Relaxed crystal structures

Ti4O (P312), relaxed in r2SCAN:
{"group": "P312", "cell": {"a": 5.118, "c": 9.483}, "sites": [["Ti", "6l", 0.3308, 0.0008, 0.3794], ["Ti", "6l", 0.3263, -0.0062, 0.8757], ["O", "2g", 0, 0, 0.2513], ["O", "1c", "1/3", "2/3", 0]]}

Ti12ON2 (P312), relaxed in r2SCAN:
{"group": "P312", "cell": {"a": 5.124, "c": 9.549}, "sites": [["Ti", "6l", 0.3273, 0, 0.379], ["Ti", "6l", 0.3207, -0.0091, 0.8747], ["N", "2g", 0, 0, 0.2518], ["O", "1c", "1/3", "2/3", 0]]}

Ti6B (P-31m), relaxed in r2SCAN:
{"group": "P-31m", "cell": {"a": 5.182, "c": 4.912}, "sites": [["Ti", "6k", 0.3373, 0, 0.2641], ["B", "1a", 0, 0, 0]]}
